Relaxed surfaces of ZrS2 (P-3m1)

Miller indices refer to the conventional cell with roughly a = 3.7 Å, c = 6.0 Å. A slab's termination, or an adsorbate's site, needn't be the most stable one. Unless it was free, the lattice is the bulk crystal's, which may come from another functional.

A (0001) slab (6 S and 3 Zr atoms), relaxed in r2SCAN+D4:
9
Lattice="3.6803 0 0 -1.8401 3.1872 0 0 0 29.7477" pbc="T T F"
S 1.84 1.062 7.501
Zr 0 0 8.937
S 0 2.125 10.375
S 1.84 1.062 13.437
Zr 0 0 14.874
S 0 2.125 16.311
S 1.84 1.062 19.373
Zr 0 0 20.811
S 0 2.125 22.247
